Relaxed crystal structures

Ba3Ti2O7 (I4/mmm), relaxed in r2SCANh:
{"group": "I4/mmm", "cell": {"a": 3.994, "c": 21.294}, "sites": [["Ba", "2a", 0, 0, 0], ["Ba", "4e", 0, 0, 0.1833], ["Ti", "4e", 0, 0, 0.405], ["O", "2b", 0, 0, 0.5], ["O", "4e", 0, 0, 0.3145], ["O", "8g", 0, 0.5, 0.0945]]}
